Relaxed structures: I-42d CuGaTe2(110) on F-43m CdS(110)

1 cell of CuGaTe2(110) on 2 of CdS(110), with [1-1-1] along [1-1-2]; the film is strained by −2.1% and −2.4% in the plane and +1.8% along its normal. The learned potential PET-MAD placed the film on the substrate, for up to three pairs of terminations. DFT then relaxed up to 6 Å on each side of the interface, with the rest of the substrate held and the rest of the film rigid, and the same atoms of each slab alone.

The interface (22 Cd, 11 Cu, 11 Ga, 22 S and 22 Te atoms), relaxed in r2SCAN+rVV10:
88
Lattice="4.1451 5.862 0 -4.1451 5.862 0 0 0 60.48" pbc="T T F"
S -2.065 7.452 7.785
S 2.08 7.452 7.785
Cd 0.007 0.443 8.433
Cd 0.007 6.305 8.433
Cd -2.067 2.965 9.882
Cd 2.078 2.965 9.882
S 0.005 4.418 10.051
S 0.005 10.28 10.051
S -2.069 7.373 12.022
S 2.076 7.373 12.022
Cd 0.003 0.048 12.116
Cd 0.003 5.91 12.116
Cd -2.073 2.931 14.127
Cd 2.073 2.931 14.127
S 0 4.396 14.127
S 0 10.258 14.127
Cd 0 0 16.199
Cd 0 5.862 16.199
S -2.073 7.327 16.199
S 2.073 7.327 16.199
Cd -2.073 2.931 18.272
Cd 2.073 2.931 18.272
S 0 4.396 18.272
S 0 10.258 18.272
Cd 0 0 20.344
Cd 0 5.862 20.344
S -2.073 7.327 20.344
S 2.073 7.327 20.344
Cd -2.073 2.931 22.417
Cd 2.073 2.931 22.417
S 0 4.396 22.417
S 0 10.258 22.417
Cd -0.009 0.022 24.466
Cd -0.007 5.89 24.459
S -2.082 7.336 24.48
S 2.065 7.35 24.511
S -0.001 4.405 26.501
S -0.029 10.274 26.527
Cd 2.056 2.93 26.569
Cd -2.086 2.988 26.568
Cd 0.034 0.049 28.573
Cd -0.091 5.835 28.592
S -2.081 7.349 28.623
S 2.034 7.334 28.665
Cu -2.145 8.411 30.604
Ga 2.126 8.545 30.648
Te -0.099 9.953 30.726
Te 0.06 4.166 30.79
Te -2.052 7.075 32.783
Te 1.973 7.081 32.848
Cu -0.044 5.556 32.897
Ga -0.035 11.456 32.895
Te -0.095 4.138 34.979
Ga -2.119 8.497 34.994
Cu 2.031 8.478 34.982
Te 0.01 9.998 35.064
Te 2.084 7.078 37.115
Ga -0.04 5.576 37.161
Te -2.166 7.079 37.204
Cu -0.04 11.421 37.16
Cu -2.113 8.491 39.32
Ga 2.033 8.506 39.32
Te -0.093 10.01 39.277
Te 0.011 4.146 39.365
Te -2.061 7.078 41.435
Cu -0.041 5.559 41.48
Te 1.979 7.079 41.525
Ga -0.04 11.438 41.481
Te -0.093 4.148 43.597
Ga -2.113 8.506 43.641
Cu 2.032 8.491 43.64
Te 0.011 10.008 43.685
Ga -0.04 5.576 45.801
Te -2.166 7.079 45.845
Te 2.084 7.078 45.756
Cu -0.04 11.421 45.8
Cu -2.105 8.509 47.944
Te -0.085 10.04 47.919
Te -0.008 4.147 48.038
Ga 2.012 8.496 47.954
Te -1.966 7.067 50.041
Te 1.946 7.044 50.126
Ga 0.003 11.508 50.117
Cu -0.009 5.335 50.341
Cu -2.043 3.154 51.639
Ga 1.894 3.196 51.682
Te -0.024 10.188 52.369
Te -0.109 4.297 52.693

The strained slab of I-42d CuGaTe2(110) alone (11 Cu, 11 Ga and 22 Te atoms), relaxed in r2SCAN+rVV10:
44
Lattice="4.1451 5.862 0 -4.1451 5.862 0 0 0 35.84" pbc="T T F"
Te 0.025 4.283 6.719
Te -0.068 10.177 7.039
Ga -1.984 3.185 7.722
Cu 1.959 3.147 7.754
Cu -0.081 5.354 9.049
Te -2.036 7.052 9.275
Ga -0.089 11.507 9.289
Te 1.873 7.066 9.366
Te -0.078 4.153 11.355
Ga -2.095 8.504 11.453
Cu 2.02 8.517 11.457
Te 0.002 10.044 11.486
Ga -0.046 5.581 13.601
Te -2.171 7.084 13.645
Te 2.079 7.083 13.555
Cu -0.046 11.426 13.6
Te -0.098 10.015 15.717
Te 0.005 4.151 15.805
Cu -2.119 8.496 15.76
Ga 2.027 8.511 15.76
Cu -0.046 5.564 17.92
Te -2.066 7.083 17.875
Ga -0.046 11.443 17.921
Te 1.974 7.084 17.965
Te -0.098 4.153 20.037
Ga -2.118 8.511 20.081
Cu 2.027 8.496 20.08
Te 0.005 10.013 20.125
Ga -0.046 5.581 22.241
Te 2.079 7.083 22.196
Cu -0.046 11.426 22.24
Te -2.171 7.084 22.285
Cu -2.11 8.514 24.384
Ga 2.007 8.501 24.394
Te -0.091 10.045 24.359
Te -0.013 4.152 24.478
Te -1.972 7.072 26.48
Te 1.94 7.049 26.566
Ga -0.002 11.513 26.557
Cu -0.014 5.34 26.781
Cu -2.049 3.158 28.079
Ga 1.889 3.2 28.122
Te -0.03 10.193 28.809
Te -0.114 4.302 29.133
